Relaxed surfaces of CuAlZn2S4 (I-42m)

Miller indices refer to the conventional cell with roughly a = 5.4 Å, c = 10.7 Å. A slab's termination, or an adsorbate's site, needn't be the most stable one. Unless it was free, the lattice is the bulk crystal's, which may come from another functional.

A (101) slab (4 Al, 4 Cu, 16 S and 8 Zn atoms), relaxed in r2SCAN:
32
Lattice="5.3421 0 0 0 11.8971 0 0 0 23.6865" pbc="T T F"
S 1.194 4.246 7.543
S 3.845 10.032 7.567
Cu 5.34 11.483 7.947
Zn 2.446 2.848 8.617
Zn 5.059 8.453 8.697
S 4.002 6.486 8.784
S 1.552 0.665 8.905
Al 0.086 4.829 9.333
Al 2.76 10.704 9.423
S 4.131 3.054 10.086
S 1.444 8.963 10.073
Zn 2.742 7.042 10.634
Zn 0.032 1.179 10.661
S 1.325 5.313 11.209
S 4.051 11.247 11.215
Cu 2.721 3.588 11.831
Cu 0.05 9.46 11.855
S 1.38 1.801 12.472
S 3.996 7.735 12.478
Zn 2.703 11.869 13.025
Zn 0.07 6.006 13.052
S 4.115 4.085 13.614
S 1.46 9.994 13.601
Al 0.089 2.344 14.264
Al 2.757 8.219 14.354
S 4.223 0.486 14.782
S 1.331 6.562 14.903
Zn 2.388 4.595 14.99
Zn 5.117 10.2 15.069
Cu 2.669 1.565 15.74
S 1.174 3.017 16.119
S 3.865 8.802 16.143

A (101) slab with CO added as an adsorbate (8 Al, 1 C, 8 Cu, 1 O, 32 S and 16 Zn atoms), relaxed in r2SCAN with the first 34 atoms held:
66
Lattice="10.6842 0 0 0 11.8971 0 0 0 23.6865" pbc="T T F"
S 1.194 4.246 6.293
S 6.536 4.246 6.293
S 3.845 10.032 6.317
S 9.187 10.032 6.317
Cu 5.34 11.483 6.697
Cu 10.682 11.483 6.697
Zn 2.446 2.848 7.367
Zn 7.788 2.848 7.367
Zn 5.059 8.453 7.447
Zn 10.401 8.453 7.447
S 4.002 6.486 7.534
S 9.344 6.486 7.534
S 1.552 0.665 7.655
S 6.894 0.665 7.655
Al 0.086 4.829 8.083
Al 5.428 4.829 8.083
Al 2.76 10.704 8.173
Al 8.102 10.704 8.173
S 4.131 3.054 8.836
S 9.473 3.054 8.836
S 1.444 8.963 8.823
S 6.786 8.963 8.823
Zn 0.032 1.179 9.411
Zn 5.374 1.179 9.411
Zn 2.742 7.042 9.384
Zn 8.084 7.042 9.384
S 1.325 5.313 9.959
S 6.667 5.313 9.959
S 4.051 11.247 9.965
S 9.393 11.247 9.965
Cu 2.721 3.588 10.581
Cu 8.063 3.588 10.581
Cu 0.05 9.46 10.605
Cu 5.392 9.46 10.605
S 1.382 1.802 11.202
S 6.708 1.797 11.236
S 3.997 7.737 11.226
S 9.332 7.735 11.236
Zn 0.075 6.01 11.81
Zn 5.42 6.015 11.801
Zn 2.695 11.878 11.761
Zn 8.04 11.868 11.771
S 4.13 4.096 12.34
S 1.461 9.993 12.344
S 9.467 4.083 12.376
S 6.794 10.005 12.355
Al 0.11 2.339 13
Al 5.401 2.35 13.019
Al 2.764 8.221 13.106
Al 8.085 8.225 13.112
S 9.57 0.49 13.524
S 4.111 0.562 13.562
Zn 2.409 4.572 13.716
Zn 7.726 4.586 13.74
S 1.354 6.545 13.66
S 6.672 6.557 13.66
Zn 10.445 10.2 13.79
Zn 5.067 10.323 13.765
Cu 8.007 1.56 14.479
S 1.313 2.906 14.788
S 6.509 3.006 14.869
S 9.211 8.808 14.893
S 3.882 8.868 14.868
Cu 2.44 0.982 15.028
C 2.012 11.685 16.333
O 1.709 11.019 17.196

A (101) slab (8 Al, 8 Cu, 32 S and 16 Zn atoms), relaxed in r2SCAN with the first 34 atoms held:
64
Lattice="10.6842 0 0 0 11.8971 0 0 0 23.6865" pbc="T T F"
S 1.194 4.246 6.293
S 6.536 4.246 6.293
S 3.845 10.032 6.317
S 9.187 10.032 6.317
Cu 5.34 11.483 6.697
Cu 10.682 11.483 6.697
Zn 2.446 2.848 7.367
Zn 7.788 2.848 7.367
Zn 5.059 8.453 7.447
Zn 10.401 8.453 7.447
S 4.002 6.486 7.534
S 9.344 6.486 7.534
S 1.552 0.665 7.655
S 6.894 0.665 7.655
Al 0.086 4.829 8.083
Al 5.428 4.829 8.083
Al 2.76 10.704 8.173
Al 8.102 10.704 8.173
S 4.131 3.054 8.836
S 9.473 3.054 8.836
S 1.444 8.963 8.823
S 6.786 8.963 8.823
Zn 0.032 1.179 9.411
Zn 5.374 1.179 9.411
Zn 2.742 7.042 9.384
Zn 8.084 7.042 9.384
S 1.325 5.313 9.959
S 6.667 5.313 9.959
S 4.051 11.247 9.965
S 9.393 11.247 9.965
Cu 2.721 3.588 10.581
Cu 8.063 3.588 10.581
Cu 0.05 9.46 10.605
Cu 5.392 9.46 10.605
S 1.38 1.802 11.222
S 6.722 1.801 11.222
S 3.996 7.735 11.228
S 9.338 7.735 11.228
Zn 0.07 6.006 11.801
Zn 5.413 6.007 11.802
Zn 2.703 11.871 11.775
Zn 8.045 11.87 11.776
S 4.114 4.087 12.364
S 9.457 4.087 12.364
S 1.46 9.995 12.351
S 6.801 9.995 12.351
Al 0.089 2.345 13.014
Al 5.432 2.346 13.013
Al 2.757 8.22 13.104
Al 8.098 8.22 13.104
S 4.222 0.487 13.531
S 9.566 0.486 13.531
Zn 2.387 4.595 13.741
Zn 7.729 4.596 13.74
S 1.331 6.562 13.652
S 6.672 6.563 13.653
Zn 5.118 10.203 13.82
Zn 10.461 10.2 13.82
Cu 2.668 1.565 14.49
Cu 8.011 1.565 14.489
S 1.173 3.016 14.871
S 6.517 3.016 14.869
S 3.867 8.802 14.893
S 9.206 8.804 14.894

A (101) slab (8 Al, 8 Cu, 32 S and 16 Zn atoms), relaxed in HSE06+D4 with the first 34 atoms held:
64
Lattice="10.6842 0 0 0 11.8971 0 0 0 23.6865" pbc="T T F"
S 1.194 4.246 6.293
S 6.536 4.246 6.293
S 3.845 10.032 6.317
S 9.187 10.032 6.317
Cu 5.34 11.483 6.697
Cu 10.682 11.483 6.697
Zn 2.446 2.848 7.367
Zn 7.788 2.848 7.367
Zn 5.059 8.453 7.447
Zn 10.401 8.453 7.447
S 4.002 6.486 7.534
S 9.344 6.486 7.534
S 1.552 0.665 7.655
S 6.894 0.665 7.655
Al 0.086 4.829 8.083
Al 5.428 4.829 8.083
Al 2.76 10.704 8.173
Al 8.102 10.704 8.173
S 4.131 3.054 8.836
S 9.473 3.054 8.836
S 1.444 8.963 8.823
S 6.786 8.963 8.823
Zn 0.032 1.179 9.411
Zn 5.374 1.179 9.411
Zn 2.742 7.042 9.384
Zn 8.084 7.042 9.384
S 1.325 5.313 9.959
S 6.667 5.313 9.959
S 4.051 11.247 9.965
S 9.393 11.247 9.965
Cu 2.721 3.588 10.581
Cu 8.063 3.588 10.581
Cu 0.05 9.46 10.605
Cu 5.392 9.46 10.605
S 1.375 1.798 11.217
S 6.717 1.798 11.217
S 3.987 7.733 11.222
S 9.329 7.733 11.222
Zn 0.063 6.009 11.788
Zn 5.405 6.009 11.788
Zn 2.702 11.872 11.758
Zn 8.044 11.872 11.758
S 1.478 9.995 12.346
S 6.82 9.995 12.346
S 4.121 4.085 12.361
S 9.463 4.085 12.361
Al 0.086 2.346 12.988
Al 5.428 2.346 12.988
Al 2.757 8.22 13.084
Al 8.099 8.22 13.084
S 4.234 0.488 13.499
S 9.576 0.488 13.499
S 1.326 6.578 13.633
S 6.668 6.578 13.633
Zn 2.384 4.609 13.728
Zn 7.726 4.609 13.728
Zn 5.128 10.205 13.81
Zn 10.47 10.205 13.81
Cu 2.671 1.545 14.502
Cu 8.013 1.545 14.502
S 1.161 3.015 14.836
S 6.503 3.015 14.836
S 3.87 8.788 14.867
S 9.213 8.788 14.867

A (101) slab with CO added as an adsorbate (8 Al, 1 C, 8 Cu, 1 O, 32 S and 16 Zn atoms), relaxed in HSE06+D4 with the first 34 atoms held:
66
Lattice="10.6842 0 0 0 11.8971 0 0 0 23.6865" pbc="T T F"
S 1.194 4.246 6.293
S 6.536 4.246 6.293
S 3.845 10.032 6.317
S 9.187 10.032 6.317
Cu 5.34 11.483 6.697
Cu 10.682 11.483 6.697
Zn 2.446 2.848 7.367
Zn 7.788 2.848 7.367
Zn 5.059 8.453 7.447
Zn 10.401 8.453 7.447
S 4.002 6.486 7.534
S 9.344 6.486 7.534
S 1.552 0.665 7.655
S 6.894 0.665 7.655
Al 0.086 4.829 8.083
Al 5.428 4.829 8.083
Al 2.76 10.704 8.173
Al 8.102 10.704 8.173
S 4.131 3.054 8.836
S 9.473 3.054 8.836
S 1.444 8.963 8.823
S 6.786 8.963 8.823
Zn 0.032 1.179 9.411
Zn 5.374 1.179 9.411
Zn 2.742 7.042 9.384
Zn 8.084 7.042 9.384
S 1.325 5.313 9.959
S 6.667 5.313 9.959
S 4.051 11.247 9.965
S 9.393 11.247 9.965
Cu 2.721 3.588 10.581
Cu 8.063 3.588 10.581
Cu 0.05 9.46 10.605
Cu 5.392 9.46 10.605
S 1.376 1.8 11.197
S 6.703 1.795 11.231
S 3.989 7.735 11.221
S 9.327 7.729 11.231
Zn 2.694 11.885 11.747
Zn 0.072 6.009 11.8
Zn 5.413 6.016 11.787
Zn 8.039 11.873 11.752
S 4.136 4.096 12.339
S 1.482 9.993 12.338
S 6.816 10.003 12.345
S 9.475 4.08 12.375
Al 0.109 2.339 12.98
Al 5.4 2.353 12.996
Al 2.764 8.22 13.085
Al 8.084 8.22 13.089
S 9.581 0.489 13.491
S 4.131 0.561 13.526
S 1.355 6.558 13.644
S 6.666 6.571 13.642
Zn 2.412 4.578 13.718
Zn 7.728 4.6 13.732
Zn 5.082 10.321 13.747
Zn 10.444 10.195 13.758
Cu 8.012 1.54 14.488
S 1.294 2.906 14.769
S 6.499 3.004 14.837
S 3.888 8.857 14.84
S 9.217 8.789 14.861
Cu 2.442 0.985 14.977
C 1.976 11.604 16.247
O 1.642 10.899 17.055
